Relaxed structures from a DFT study of CCCHCCF2 adsorbed on Al-terminated θ-CuAl2(001)

They can include metastable forms and reference structures, such as a clean host or a free molecule. Learned potentials proposed many of the starting structures, and made any amorphous part.

A slab (Al64C5Cu24F2H), relaxed in rev-vdW-DF2 with the first 48 atoms held:
96
Lattice="12.0884 0 0 0 12.0884 0 0 0 25" pbc="T T F"
Al 3.979 0.957 6
Al 10.023 0.957 6
Al 0.957 2.065 6
Al 7.001 2.065 6
Al 5.088 3.979 6
Al 11.132 3.979 6
Al 2.065 5.088 6
Al 8.11 5.088 6
Al 3.979 7.001 6
Al 10.023 7.001 6
Al 0.957 8.11 6
Al 7.001 8.11 6
Al 5.088 10.023 6
Al 11.132 10.023 6
Al 2.065 11.132 6
Al 8.11 11.132 6
Cu 0 0 7.218
Cu 6.044 0 7.218
Cu 3.022 3.022 7.218
Cu 9.066 3.022 7.218
Cu 0 6.044 7.218
Cu 6.044 6.044 7.218
Cu 3.022 9.066 7.218
Cu 9.066 9.066 7.218
Al 2.065 0.957 8.435
Al 8.11 0.957 8.435
Al 5.088 2.065 8.435
Al 11.132 2.065 8.435
Al 0.957 3.979 8.435
Al 7.001 3.979 8.435
Al 3.979 5.088 8.435
Al 10.023 5.088 8.435
Al 2.065 7.001 8.435
Al 8.11 7.001 8.435
Al 5.088 8.11 8.435
Al 11.132 8.11 8.435
Al 0.957 10.023 8.435
Al 7.001 10.023 8.435
Al 3.979 11.132 8.435
Al 10.023 11.132 8.435
Cu 0 0 9.653
Cu 6.044 0 9.653
Cu 3.022 3.022 9.653
Cu 9.066 3.022 9.653
Cu 0 6.044 9.653
Cu 6.044 6.044 9.653
Cu 3.022 9.066 9.653
Cu 9.066 9.066 9.653
Al 0.885 2.134 10.727
Al 6.998 2.054 10.82
Al 5.119 3.973 10.807
Al 11.102 3.995 10.803
Al 3.974 6.996 10.84
Al 10.034 6.997 10.831
Al 0.957 8.099 10.807
Al 7.008 8.128 10.836
Al 5.108 10.017 10.798
Al 2.127 11.14 10.825
Al 8.112 11.154 10.814
Al 4.054 1.01 10.875
Al 10.012 0.958 10.876
Al 2.061 5.103 10.853
Al 8.117 5.078 10.861
Al 11.142 10.009 10.856
Cu 0.039 0.018 12.032
Cu 5.996 0.007 12.111
Cu 3.071 3.115 12.104
Cu 0.006 6.009 12.143
Cu 6.072 6.051 12.138
Cu 3.04 9.067 12.126
Cu 9.086 9.083 12.141
Cu 9.07 2.981 12.172
Al 2.158 1.062 12.865
Al 0.778 3.776 13.039
Al 8.01 0.927 13.147
Al 6.863 3.842 13.077
Al 10.017 5.073 13.149
Al 3.965 5.174 13.132
Al 8.192 6.955 13.106
Al 11.186 8.122 13.105
Al 5.209 8.2 13.087
Al 2.069 6.995 13.157
Al 7.048 10.124 13.198
Al 4.019 11.032 13.165
Al 1.024 9.854 13.283
Al 9.86 11.119 13.312
Al 5.004 1.998 13.428
Al 10.963 1.941 13.493
C 11.413 0.036 13.998
C 0.67 11.657 14.159
C 3.119 0.134 14.52
C 1.737 0.278 14.844
C 4.146 1.067 15.081
H 1.451 0.999 15.624
F 5.109 0.347 15.822
F 3.597 1.966 16.001

A slab (Al64C5Cu24F2H), relaxed in rev-vdW-DF2 with the first 48 atoms held:
96
Lattice="12.0884 0 0 0 12.0884 0 0 0 25" pbc="T T F"
Al 3.979 0.957 6
Al 10.023 0.957 6
Al 0.957 2.065 6
Al 7.001 2.065 6
Al 5.088 3.979 6
Al 11.132 3.979 6
Al 2.065 5.088 6
Al 8.11 5.088 6
Al 3.979 7.001 6
Al 10.023 7.001 6
Al 0.957 8.11 6
Al 7.001 8.11 6
Al 5.088 10.023 6
Al 11.132 10.023 6
Al 2.065 11.132 6
Al 8.11 11.132 6
Cu 0 0 7.218
Cu 6.044 0 7.218
Cu 3.022 3.022 7.218
Cu 9.066 3.022 7.218
Cu 0 6.044 7.218
Cu 6.044 6.044 7.218
Cu 3.022 9.066 7.218
Cu 9.066 9.066 7.218
Al 2.065 0.957 8.435
Al 8.11 0.957 8.435
Al 5.088 2.065 8.435
Al 11.132 2.065 8.435
Al 0.957 3.979 8.435
Al 7.001 3.979 8.435
Al 3.979 5.088 8.435
Al 10.023 5.088 8.435
Al 2.065 7.001 8.435
Al 8.11 7.001 8.435
Al 5.088 8.11 8.435
Al 11.132 8.11 8.435
Al 0.957 10.023 8.435
Al 7.001 10.023 8.435
Al 3.979 11.132 8.435
Al 10.023 11.132 8.435
Cu 0 0 9.653
Cu 6.044 0 9.653
Cu 3.022 3.022 9.653
Cu 9.066 3.022 9.653
Cu 0 6.044 9.653
Cu 6.044 6.044 9.653
Cu 3.022 9.066 9.653
Cu 9.066 9.066 9.653
Al 7.034 2.045 10.843
Al 0.908 2.107 10.756
Al 5.145 3.979 10.823
Al 11.126 3.981 10.792
Al 2.058 5.116 10.835
Al 8.146 5.103 10.817
Al 3.969 6.996 10.81
Al 10.043 7.01 10.832
Al 0.954 8.101 10.798
Al 7 8.145 10.839
Al 5.093 10.032 10.806
Al 8.123 11.149 10.804
Al 3.986 0.952 10.854
Al 10.023 0.95 10.857
Al 11.147 10.005 10.851
Al 2.12 11.128 10.893
Cu 0.052 12.078 12.008
Cu 6.013 0.006 12.124
Cu 3.094 3.156 12.109
Cu 12.084 6.017 12.134
Cu 6.083 6.064 12.125
Cu 3.049 9.059 12.105
Cu 9.132 2.957 12.174
Cu 9.092 9.09 12.155
Al 2.112 1.205 13.002
Al 0.788 3.829 13.031
Al 8.106 0.864 13.119
Al 5.183 2.162 13.092
Al 7.053 3.984 13.129
Al 10.017 5.07 13.139
Al 3.939 5.262 13.101
Al 8.194 6.953 13.098
Al 11.195 8.13 13.099
Al 5.176 8.158 13.083
Al 7.026 10.075 13.148
Al 2.014 7.039 13.179
Al 1.061 9.826 13.305
Al 4.17 10.893 13.298
Al 9.976 11.106 13.323
Al 11.064 1.914 13.469
C 11.569 0.018 14.003
C 0.782 11.586 14.238
C 1.914 0.247 14.794
C 3.273 11.713 14.903
H 1.648 0.971 15.58
C 4.022 11.943 15.986
F 5.29 11.533 16.149
F 3.656 0.541 17.077

A slab (Al64C5Cu24F2H), relaxed in rev-vdW-DF2 with the first 48 atoms held:
96
Lattice="12.0884 0 0 0 12.0884 0 0 0 25" pbc="T T F"
Al 3.979 0.957 6
Al 10.023 0.957 6
Al 0.957 2.065 6
Al 7.001 2.065 6
Al 5.088 3.979 6
Al 11.132 3.979 6
Al 2.065 5.088 6
Al 8.11 5.088 6
Al 3.979 7.001 6
Al 10.023 7.001 6
Al 0.957 8.11 6
Al 7.001 8.11 6
Al 5.088 10.023 6
Al 11.132 10.023 6
Al 2.065 11.132 6
Al 8.11 11.132 6
Cu 0 0 7.218
Cu 6.044 0 7.218
Cu 3.022 3.022 7.218
Cu 9.066 3.022 7.218
Cu 0 6.044 7.218
Cu 6.044 6.044 7.218
Cu 3.022 9.066 7.218
Cu 9.066 9.066 7.218
Al 2.065 0.957 8.435
Al 8.11 0.957 8.435
Al 5.088 2.065 8.435
Al 11.132 2.065 8.435
Al 0.957 3.979 8.435
Al 7.001 3.979 8.435
Al 3.979 5.088 8.435
Al 10.023 5.088 8.435
Al 2.065 7.001 8.435
Al 8.11 7.001 8.435
Al 5.088 8.11 8.435
Al 11.132 8.11 8.435
Al 0.957 10.023 8.435
Al 7.001 10.023 8.435
Al 3.979 11.132 8.435
Al 10.023 11.132 8.435
Cu 0 0 9.653
Cu 6.044 0 9.653
Cu 3.022 3.022 9.653
Cu 9.066 3.022 9.653
Cu 0 6.044 9.653
Cu 6.044 6.044 9.653
Cu 3.022 9.066 9.653
Cu 9.066 9.066 9.653
Al 9.994 0.964 10.835
Al 0.915 2.114 10.757
Al 7.01 2.068 10.798
Al 11.13 3.985 10.792
Al 8.1 5.068 10.833
Al 3.961 6.988 10.804
Al 10.007 6.964 10.817
Al 0.977 8.077 10.843
Al 6.965 8.11 10.839
Al 5.078 10.017 10.806
Al 11.131 9.965 10.823
Al 8.114 11.141 10.81
Al 3.982 0.902 10.893
Al 5.106 3.963 10.851
Al 2.072 5.087 10.857
Al 2.071 11.124 10.854
Cu 3.032 2.97 12.007
Cu 9.093 3.027 12.134
Cu 9.046 9.028 12.125
Cu 3.016 9.097 12.124
Cu 11.954 12.017 12.109
Cu 6.051 12.061 12.104
Cu 0.065 5.978 12.174
Cu 6.021 6.018 12.155
Al 1.819 0.908 13.002
Al 11.28 2.233 13.031
Al 6.98 3.914 13.099
Al 10.04 5.094 13.139
Al 8.156 6.917 13.098
Al 2.159 7.003 13.119
Al 5.035 8.082 13.149
Al 11.126 8.056 13.129
Al 0.86 9.927 13.092
Al 6.952 9.933 13.082
Al 9.848 11.172 13.101
Al 8.071 1.008 13.18
Al 5.284 1.96 13.306
Al 4.004 5.133 13.323
Al 4.218 10.939 13.299
Al 1.107 4.046 13.468
C 3.003 3.54 14.002
C 3.524 2.239 14.239
C 2.778 1.105 14.794
C 3.409 11.839 14.907
H 2.05 1.369 15.578
C 3.208 11.101 16.003
F 3.632 9.838 16.172
F 2.544 11.474 17.105

A slab (Al64C5Cu24F2H), relaxed in rev-vdW-DF2 with the first 48 atoms held:
96
Lattice="12.0884 0 0 0 12.0884 0 0 0 25" pbc="T T F"
Al 3.979 0.957 6
Al 10.023 0.957 6
Al 0.957 2.065 6
Al 7.001 2.065 6
Al 5.088 3.979 6
Al 11.132 3.979 6
Al 2.065 5.088 6
Al 8.11 5.088 6
Al 3.979 7.001 6
Al 10.023 7.001 6
Al 0.957 8.11 6
Al 7.001 8.11 6
Al 5.088 10.023 6
Al 11.132 10.023 6
Al 2.065 11.132 6
Al 8.11 11.132 6
Cu 0 0 7.218
Cu 6.044 0 7.218
Cu 3.022 3.022 7.218
Cu 9.066 3.022 7.218
Cu 0 6.044 7.218
Cu 6.044 6.044 7.218
Cu 3.022 9.066 7.218
Cu 9.066 9.066 7.218
Al 2.065 0.957 8.435
Al 8.11 0.957 8.435
Al 5.088 2.065 8.435
Al 11.132 2.065 8.435
Al 0.957 3.979 8.435
Al 7.001 3.979 8.435
Al 3.979 5.088 8.435
Al 10.023 5.088 8.435
Al 2.065 7.001 8.435
Al 8.11 7.001 8.435
Al 5.088 8.11 8.435
Al 11.132 8.11 8.435
Al 0.957 10.023 8.435
Al 7.001 10.023 8.435
Al 3.979 11.132 8.435
Al 10.023 11.132 8.435
Cu 0 0 9.653
Cu 6.044 0 9.653
Cu 3.022 3.022 9.653
Cu 9.066 3.022 9.653
Cu 0 6.044 9.653
Cu 6.044 6.044 9.653
Cu 3.022 9.066 9.653
Cu 9.066 9.066 9.653
Al 2.185 11.244 10.702
Al 9.977 0.954 10.808
Al 0.941 2.099 10.801
Al 6.968 2.061 10.787
Al 5.053 3.969 10.834
Al 11.123 3.994 10.842
Al 2.054 5.083 10.818
Al 3.957 6.964 10.775
Al 10.011 6.991 10.834
Al 7.013 8.076 10.846
Al 5.136 9.984 10.763
Al 11.124 10.003 10.807
Al 8.097 11.127 10.847
Al 8.074 5.075 10.878
Al 0.975 8.069 10.871
Al 4.034 1.032 10.965
Cu 3.07 9.037 12.01
Cu 12.026 0.051 12.084
Cu 9 3.038 12.138
Cu 6.009 12.054 12.141
Cu 3.029 3.023 12.2
Cu 5.996 5.976 12.169
Cu 0.013 6.081 12.161
Cu 9.113 9.059 12.193
Al 0.978 10.108 12.766
Al 1.942 0.956 13.142
Al 11.114 2.128 13.113
Al 6.701 3.692 13.079
Al 0.914 3.963 13.137
Al 10 5.119 13.141
Al 3.719 5.321 13.098
Al 5.047 8.072 13.132
Al 6.939 9.921 13.111
Al 4.023 10.956 13.111
Al 9.911 11.253 13.091
Al 8.022 0.993 13.174
Al 8.114 6.951 13.152
Al 11.221 8.161 13.239
Al 1.892 7.287 13.461
Al 4.887 1.79 13.613
C 0.795 8.838 14.402
C 2.912 11.879 14.523
C 1.347 9.922 14.947
C 3.872 0.763 15.157
C 2.066 10.98 15.38
F 4.783 0.099 16.015
F 3.197 1.646 16.038
H 2.018 11.224 16.451

A slab (Al64C5Cu24F2H), relaxed in rev-vdW-DF2 with the first 48 atoms held:
96
Lattice="12.0884 0 0 0 12.0884 0 0 0 25" pbc="T T F"
Al 3.979 0.957 6
Al 10.023 0.957 6
Al 0.957 2.065 6
Al 7.001 2.065 6
Al 5.088 3.979 6
Al 11.132 3.979 6
Al 2.065 5.088 6
Al 8.11 5.088 6
Al 3.979 7.001 6
Al 10.023 7.001 6
Al 0.957 8.11 6
Al 7.001 8.11 6
Al 5.088 10.023 6
Al 11.132 10.023 6
Al 2.065 11.132 6
Al 8.11 11.132 6
Cu 0 0 7.218
Cu 6.044 0 7.218
Cu 3.022 3.022 7.218
Cu 9.066 3.022 7.218
Cu 0 6.044 7.218
Cu 6.044 6.044 7.218
Cu 3.022 9.066 7.218
Cu 9.066 9.066 7.218
Al 2.065 0.957 8.435
Al 8.11 0.957 8.435
Al 5.088 2.065 8.435
Al 11.132 2.065 8.435
Al 0.957 3.979 8.435
Al 7.001 3.979 8.435
Al 3.979 5.088 8.435
Al 10.023 5.088 8.435
Al 2.065 7.001 8.435
Al 8.11 7.001 8.435
Al 5.088 8.11 8.435
Al 11.132 8.11 8.435
Al 0.957 10.023 8.435
Al 7.001 10.023 8.435
Al 3.979 11.132 8.435
Al 10.023 11.132 8.435
Cu 0 0 9.653
Cu 6.044 0 9.653
Cu 3.022 3.022 9.653
Cu 9.066 3.022 9.653
Cu 0 6.044 9.653
Cu 6.044 6.044 9.653
Cu 3.022 9.066 9.653
Cu 9.066 9.066 9.653
Al 3.985 1.01 10.848
Al 9.983 0.959 10.822
Al 0.946 2.09 10.791
Al 6.973 2.095 10.783
Al 5.058 3.984 10.812
Al 11.132 3.994 10.832
Al 2.091 5.088 10.801
Al 10.033 7.013 10.847
Al 0.951 8.126 10.844
Al 7.016 8.087 10.811
Al 5.138 9.954 10.767
Al 11.128 10.02 10.799
Al 8.106 11.129 10.836
Al 8.106 5.097 10.873
Al 3.99 7.003 10.877
Al 2.033 11.168 10.86
Cu 6.081 0.054 12.096
Cu 12.036 0.059 12.103
Cu 3.022 2.99 12.134
Cu 9.021 3.058 12.145
Cu 2.986 9.115 12.053
Cu 9.052 9.072 12.145
Cu 6.021 6.023 12.184
Cu 0.039 6.095 12.162
Al 3.987 11.256 12.819
Al 8.124 0.956 13.136
Al 11.143 2.175 13.089
Al 6.747 3.734 13.068
Al 0.975 4.002 13.131
Al 10.008 5.153 13.127
Al 8.135 6.984 13.141
Al 11.249 8.26 13.077
Al 6.876 9.937 13.068
Al 9.971 11.17 13.123
Al 1.856 1.101 13.215
Al 3.951 5.011 13.157
Al 2.152 6.936 13.211
Al 5.091 8.024 13.366
Al 0.84 10.245 13.352
Al 4.89 1.878 13.568
C 3.255 8.467 14.162
C 2.956 11.964 14.373
C 2.793 9.512 14.78
C 2.248 10.76 15.035
C 3.958 0.737 15.09
F 4.904 12.044 15.793
H 1.706 10.919 15.977
F 3.358 1.511 16.109
